Relaxed surfaces of SiGe2Se6 (I-42d)

Miller indices refer to the conventional cell with roughly a = 5.8 Å, c = 29.0 Å. A slab's termination, or an adsorbate's site, needn't be the most stable one. Unless it was free, the lattice is the bulk crystal's, which may come from another functional.

A (103) slab (24 Ge, 72 Se and 12 Si atoms), relaxed in r2SCAN+rVV10 with the first 42 atoms held:
108
Lattice="11.5975 0 0 -2.8994 16.6507 0 0 0 28.8667" pbc="T T F"
Se 4.401 0.237 11.895
Se 10.2 0.237 11.895
Se 1.502 5.817 12.027
Se 7.301 5.817 12.027
Se -1.423 11.352 11.961
Se 4.376 11.352 11.961
Se 1.45 2.255 13.22
Se 7.248 2.255 13.22
Se 4.3 7.752 13.217
Se 10.099 7.752 13.217
Se 1.498 13.383 13.267
Se 7.297 13.383 13.267
Ge 0 0.48 13.801
Ge 5.799 0.48 13.801
Si 2.899 6.053 13.815
Si 8.698 6.053 13.815
Ge 0 11.627 13.829
Ge 5.799 11.627 13.829
Se 4.297 4.353 14.417
Se 10.095 4.353 14.417
Se 1.423 9.837 14.433
Se 7.221 9.837 14.433
Se -1.502 15.322 14.45
Se 4.297 15.322 14.45
Ge 0 8.048 15.037
Ge 5.799 8.048 15.037
Ge 2.899 2.544 15.066
Ge 8.698 2.544 15.066
Si 2.899 13.622 15.051
Si 8.698 13.622 15.051
Se 4.349 0.769 15.646
Se 10.148 0.769 15.646
Se 1.498 6.292 15.6
Se 7.297 6.292 15.6
Se -1.498 11.923 15.65
Se 4.3 11.923 15.65
Se 1.502 13.858 16.839
Se 7.301 13.858 16.839
Se -1.423 8.323 16.906
Se 4.376 8.323 16.906
Se 1.502 2.788 16.972
Se 7.301 2.788 16.972
Se 7.322 8.628 7.032
Se 9.65 3.627 7.279
Se 3.806 14.908 7.268
Se 7.823 4.874 8.17
Se -1.539 10.706 8.241
Se 1.363 5.217 8.324
Se 2.001 16.045 8.326
Se 7.163 16.318 8.32
Se 4.102 10.706 8.38
Ge 5.687 3.132 8.453
Ge -0.258 14.356 8.458
Si 8.507 9.014 8.748
Ge -0.234 3.571 8.99
Se 6.962 12.854 9.049
Ge 5.521 14.726 8.984
Se 1.165 1.664 9.209
Se 4.288 7.209 9.354
Si 3.11 9.067 9.465
Se 10.088 7.488 9.564
Se 1.356 12.863 9.577
Se 7.284 1.756 9.751
Ge -0.067 11.103 10.036
Ge 2.895 5.366 10.144
Ge 5.812 11.06 10.083
Si 8.644 16.553 10.059
Si 6.026 0.006 10.321
Ge 8.88 5.62 10.267
Se 4.561 3.781 10.575
Se 1.258 9.092 10.621
Se -1.361 15.035 10.57
Se 7.344 9.434 10.724
Se 10.272 3.897 11.026
Se 4.401 14.927 11.024
Se -1.294 15.879 17.808
Se 10.189 4.727 17.852
Se 1.579 10.224 18.166
Se 4.431 4.661 18.3
Se 6.966 10.653 18.316
Se 4.48 15.82 18.31
Ge 8.935 14.14 18.509
Si 8.906 3.005 18.56
Si 2.847 3.137 18.81
Ge 0.038 8.591 18.782
Ge 5.709 8.58 18.846
Ge 2.871 14.157 18.799
Se 10.137 1.245 19.137
Se 7.155 6.826 19.268
Si 8.931 10.541 19.255
Se -1.316 12.295 19.308
Se 4.145 12.303 19.508
Se 4.075 1.388 19.673
Se 1.172 6.792 19.816
Ge -0.286 4.935 19.888
Ge -0.216 16.128 19.878
Si 2.673 10.616 20.19
Ge 5.541 5.348 20.41
Se 9.873 8.937 20.429
Ge 5.625 16.463 20.377
Se 1.35 3.335 20.54
Se 7.781 3.643 20.549
Se 1.256 14.407 20.559
Se 7.849 14.766 20.604
Se 4.251 8.939 20.651
Se 9.596 4.764 21.605
Se -1.971 16.014 21.572
Se 1.438 10.777 21.91

A (116) slab (16 Ge, 48 Se and 8 Si atoms), relaxed in r2SCAN+rVV10 with the first 18 atoms held:
72
Lattice="8.2007 0 0 0 18.7858 0 0 0 26.2673" pbc="T T F"
Ge 2.05 5.787 12.341
Ge 0 15.18 12.341
Si 0 2.676 12.359
Ge 0 8.959 12.377
Si 2.05 12.069 12.359
Ge 2.05 18.351 12.377
Se 0.003 0.522 13.111
Se 1.979 3.536 13.101
Se 6.222 3.533 13.104
Se 0.019 6.714 13.119
Se 4.081 6.689 13.148
Se 2.048 9.915 13.111
Se 0.071 12.929 13.101
Se 4.029 12.926 13.104
Se 2.031 16.107 13.119
Se 6.17 16.082 13.148
Se 4.098 0.429 13.219
Se 6.153 9.821 13.219
Se 6.131 3.804 7.216
Se 3.943 4.643 7.162
Se 4.12 13.197 7.216
Se 6.308 14.036 7.162
Se 5.943 0.186 8.504
Se 4.307 9.578 8.504
Ge 6.04 2.434 9.206
Ge 4.211 11.827 9.206
Si 4.114 5.168 9.397
Si 6.137 14.561 9.397
Se 6.097 6.256 9.688
Se 4.154 15.649 9.688
Se 2.199 6.253 9.996
Se 8.051 15.646 9.996
Se 8.192 3.029 10.104
Se 7.868 9.304 10.086
Se 2.059 12.422 10.104
Se 2.383 18.697 10.086
Ge 5.566 8.52 10.287
Ge 4.685 17.913 10.287
Se 4.14 3.114 10.411
Se 6.111 12.507 10.411
Ge 6.207 3.144 15.442
Ge 4.044 12.537 15.442
Ge 4.051 6.301 15.488
Si 6.12 9.356 15.463
Ge 6.2 15.693 15.488
Si 4.13 18.748 15.463
Se 6.052 0.878 16.216
Se 6.102 7.212 16.218
Se 4.199 10.271 16.216
Se 4.149 16.605 16.218
Se 2.263 0.985 16.339
Se 4.15 4.059 16.265
Se 7.988 10.378 16.339
Se 6.101 13.451 16.265
Se 0.021 3.785 16.397
Se 2.03 13.178 16.397
Se 1.896 6.894 16.512
Se 0.154 16.287 16.512
Ge 0.87 8.946 17.84
Ge 1.181 18.339 17.84
Ge 7.743 3.427 18.78
Ge 2.508 12.82 18.78
Si 1.938 6.251 18.854
Si 0.112 15.643 18.854
Se 8.029 7.189 19.051
Se 2.222 16.582 19.051
Se 8.043 0.808 19.244
Se 2.208 10.201 19.244
Se 1.94 4.045 19.284
Se 0.111 13.438 19.284
Se 3.491 7.431 19.845
Se 6.76 16.824 19.845

A (116) slab (16 Ge, 48 Se and 8 Si atoms), relaxed in r2SCAN+rVV10 with the first 18 atoms held:
72
Lattice="8.2007 0 0 0 18.7858 0 0 0 26.2673" pbc="T T F"
Ge 2.05 5.787 12.341
Ge 0 15.18 12.341
Si 0 2.676 12.359
Ge 0 8.959 12.377
Si 2.05 12.069 12.359
Ge 2.05 18.351 12.377
Se 0.003 0.522 13.111
Se 1.979 3.536 13.101
Se 6.222 3.533 13.104
Se 0.019 6.714 13.119
Se 4.081 6.689 13.148
Se 2.048 9.915 13.111
Se 0.071 12.929 13.101
Se 4.029 12.926 13.104
Se 2.031 16.107 13.119
Se 6.17 16.082 13.148
Se 4.098 0.429 13.219
Se 6.153 9.821 13.219
Se 6.136 3.764 7.193
Se 3.977 4.677 7.172
Se 4.115 13.157 7.193
Se 6.274 14.07 7.172
Se 5.999 0.132 8.582
Se 4.252 9.525 8.582
Ge 6.041 2.42 9.201
Ge 4.21 11.813 9.201
Si 4.122 5.16 9.415
Si 6.129 14.553 9.415
Se 6.098 6.235 9.786
Se 4.153 15.627 9.786
Se 2.197 6.235 9.994
Se 8.054 15.628 9.994
Se 8.185 3.039 10.103
Se 7.888 9.3 10.079
Se 2.066 12.432 10.103
Se 2.363 18.693 10.079
Ge 5.599 8.519 10.307
Ge 4.652 17.912 10.307
Se 4.129 3.086 10.392
Se 6.122 12.479 10.392
Ge 6.189 3.13 15.441
Ge 4.061 12.523 15.441
Ge 4.079 6.319 15.497
Si 6.158 9.358 15.471
Ge 6.172 15.712 15.497
Si 4.093 18.751 15.471
Se 6.026 0.87 16.213
Se 6.141 7.217 16.226
Se 4.225 10.263 16.213
Se 4.109 16.61 16.226
Se 2.225 0.993 16.337
Se 0.006 3.859 16.344
Se 4.152 4.068 16.263
Se 8.026 10.386 16.337
Se 2.044 13.252 16.344
Se 6.099 13.461 16.263
Se 1.947 6.929 16.51
Se 0.104 16.322 16.51
Ge 0.957 9.009 17.875
Ge 1.093 18.402 17.875
Ge 7.901 3.439 18.726
Ge 2.35 12.832 18.726
Si 2.073 6.29 18.849
Si 8.178 15.683 18.849
Se 8.16 7.251 19.106
Se 2.091 16.644 19.106
Se 7.885 0.91 19.176
Se 2.366 10.303 19.176
Se 2.016 4.082 19.282
Se 0.035 13.475 19.282
Se 3.765 7.281 19.764
Se 6.486 16.674 19.764

A (001) slab (8 Ge, 24 Se and 4 Si atoms), relaxed in r2SCAN+rVV10:
36
Lattice="5.7988 0 0 0 11.5975 0 0 0 28.0982" pbc="T T F"
Se 0.987 3.672 6.74
Se 5.006 2.12 6.79
Ge 3.007 2.955 8.067
Ge 1.613 9.497 9.021
Se 1.403 7.08 9.183
Se 4.238 4.587 9.265
Se 4.111 9.982 9.267
Se 1.766 1.385 9.359
Si 3.242 0.064 10.456
Si 2.801 5.871 10.469
Se 4.564 1.466 11.621
Se 1.504 4.391 11.647
Se 4.258 7.216 11.634
Se 1.795 10.282 11.677
Ge 5.766 5.783 12.794
Ge 0.15 0.018 12.866
Se 1.483 7.244 13.931
Se 4.366 4.349 14.049
Se 4.513 10.148 14.049
Se 1.483 1.454 14.167
Ge 0.15 8.68 15.232
Ge 5.766 2.915 15.305
Se 1.795 10.014 16.421
Se 4.258 1.482 16.464
Se 1.504 4.307 16.452
Se 4.564 7.232 16.477
Si 2.801 2.827 17.629
Si 3.242 8.634 17.642
Se 1.766 7.314 18.739
Se 4.238 4.111 18.833
Se 4.111 10.314 18.831
Se 1.403 1.618 18.916
Ge 1.613 10.799 19.077
Ge 3.007 5.743 20.032
Se 5.006 6.578 21.308
Se 0.987 5.026 21.358

A (112) slab (12 Ge, 36 Se and 6 Si atoms), relaxed in r2SCAN+rVV10 with the first 24 atoms held:
54
Lattice="8.2007 0 0 0 14.7784 0 0 0 25.5808" pbc="T T F"
Ge 4.1 4.573 10.487
Ge 2.05 11.962 10.487
Se 6.148 5.749 10.752
Se 0.003 13.138 10.752
Se 2.053 5.709 10.889
Se 4.098 13.099 10.889
Ge 6.151 1.679 11.785
Ge 0 9.068 11.785
Se 4.119 2.847 12.102
Se 8.182 2.836 12.139
Se 2.031 10.236 12.102
Se 6.17 10.225 12.139
Si 2.05 6.252 13.105
Si 4.1 13.641 13.105
Se 0.071 7.343 13.418
Se 4.029 7.342 13.423
Se 2.122 14.731 13.423
Se 6.079 14.733 13.418
Ge 0 3.435 14.426
Ge 6.151 10.824 14.426
Se 2.048 4.611 14.691
Se 4.103 12.001 14.691
Se 6.153 4.572 14.829
Se 8.198 11.961 14.829
Se 6.989 5.955 7.146
Se 7.362 13.344 7.146
Se 6.822 3.762 8.039
Se 7.529 11.151 8.039
Se 3.855 3.853 8.251
Se 2.295 11.243 8.251
Ge 1.177 3.394 8.385
Ge 4.973 10.783 8.385
Se 1.656 1.07 8.717
Se 4.495 8.459 8.717
Si 6.37 7.175 9.016
Si 7.982 14.564 9.016
Se 6.081 0.979 9.497
Se 0.07 8.368 9.497
Ge 2.151 0.487 15.727
Ge 4 7.876 15.727
Se 0.149 1.719 16.069
Se 3.975 1.983 16.069
Se 6.002 9.109 16.069
Se 2.176 9.372 16.069
Si 6.251 5.209 17.026
Si 8.1 12.599 17.026
Se 4.165 6.146 17.357
Se 1.986 13.535 17.357
Ge 5.366 1.306 17.858
Se 8.074 6.253 17.925
Ge 0.785 8.695 17.858
Se 6.277 13.642 17.925
Se 6.419 3.425 18.499
Se 7.932 10.814 18.499

A (112) slab (12 Ge, 36 Se and 6 Si atoms), relaxed in r2SCAN+rVV10 with the first 24 atoms held:
54
Lattice="8.2007 0 0 0 14.7784 0 0 0 25.5808" pbc="T T F"
Ge 4.1 4.573 10.487
Ge 2.05 11.962 10.487
Se 6.148 5.749 10.752
Se 0.003 13.138 10.752
Se 2.053 5.709 10.889
Se 4.098 13.099 10.889
Ge 6.151 1.679 11.785
Ge 0 9.068 11.785
Se 4.119 2.847 12.102
Se 8.182 2.836 12.139
Se 2.031 10.236 12.102
Se 6.17 10.225 12.139
Si 2.05 6.252 13.105
Si 4.1 13.641 13.105
Se 0.071 7.343 13.418
Se 4.029 7.342 13.423
Se 2.122 14.731 13.423
Se 6.079 14.733 13.418
Ge 0 3.435 14.426
Ge 6.151 10.824 14.426
Se 2.048 4.611 14.691
Se 4.103 12.001 14.691
Se 6.153 4.572 14.829
Se 8.198 11.961 14.829
Se 7.465 5.994 7.182
Se 6.886 13.383 7.182
Se 7.465 3.8 7.926
Se 6.886 11.189 7.926
Se 1.607 0.735 8.25
Se 4.543 8.124 8.25
Se 3.566 3.866 8.279
Se 2.584 11.255 8.279
Ge 1.38 3.041 9.039
Si 6.435 7.106 8.966
Ge 4.771 10.43 9.039
Si 7.916 14.495 8.966
Se 6.128 1.059 9.49
Se 0.022 8.448 9.49
Ge 2.155 0.488 15.733
Ge 3.996 7.877 15.733
Se 0.146 1.714 16.065
Se 3.982 1.976 16.054
Se 6.005 9.103 16.065
Se 2.169 9.365 16.054
Si 6.248 5.208 17.032
Si 8.104 12.597 17.032
Se 4.155 6.139 17.351
Se 1.996 13.529 17.351
Ge 5.356 1.302 17.868
Ge 0.795 8.692 17.868
Se 8.048 6.248 17.961
Se 6.303 13.637 17.961
Se 6.412 3.42 18.497
Se 7.939 10.81 18.497

A (114) slab (12 Ge, 36 Se and 6 Si atoms), relaxed in r2SCAN+rVV10 with the first 24 atoms held:
54
Lattice="8.2007 0 0 4.1004 16.3964 0 0 0 26.2035" pbc="T T F"
Se 2.069 3.059 11.023
Se 6.131 3.078 10.99
Si 10.251 15.366 11.007
Ge 8.201 12.315 11.612
Se 12.23 16.348 11.577
Se 8.272 16.351 11.573
Ge 10.251 9.193 12.177
Se 10.248 13.393 12.152
Se 6.153 13.321 12.276
Si 8.201 6.142 12.782
Se 4.081 10.232 12.799
Se 8.22 10.251 12.766
Se 1.979 7.127 13.348
Ge 2.05 3.091 13.387
Se 6.222 7.124 13.352
Se 8.203 4.169 13.928
Ge 4.1 16.366 13.952
Se 4.098 4.098 14.051
Se 2.031 1.027 14.541
Se 6.17 1.008 14.574
Si 6.151 13.315 14.557
Se 4.172 14.3 15.123
Se 8.129 14.297 15.128
Ge 4.1 10.264 15.163
Se 4.716 9.811 7.357
Se 3.43 12.544 8.705
Se 11.036 14.82 8.827
Ge 5.583 11.314 9.127
Se 7.746 12.388 9.223
Se 4.165 6.217 9.323
Si 4.326 8.563 9.26
Se 10.359 9.14 9.793
Ge 3.992 1.904 10.001
Ge 6.025 5.217 10.335
Se 8.068 6.326 10.479
Se 6.021 9.348 10.49
Ge 6.257 7.152 15.731
Se 6.127 11.356 15.71
Se 10.222 11.168 15.863
Se 4.179 8.181 16.278
Se 8.151 8.369 16.306
Si 3.908 4.244 16.358
Ge 6.662 2.085 16.693
Se 6.016 5.089 16.918
Se 4.265 2.198 17.292
Se 2.087 5.007 17.412
Ge 8.437 13.799 17.416
Se 10.848 14.321 17.985
Si 10.112 10.898 18.12
Ge 8.947 7.059 18.217
Se 8.024 11.804 18.555
Se 8.949 15.538 18.912
Se 10.387 8.994 19.193
Se 3.35 12.422 19.178
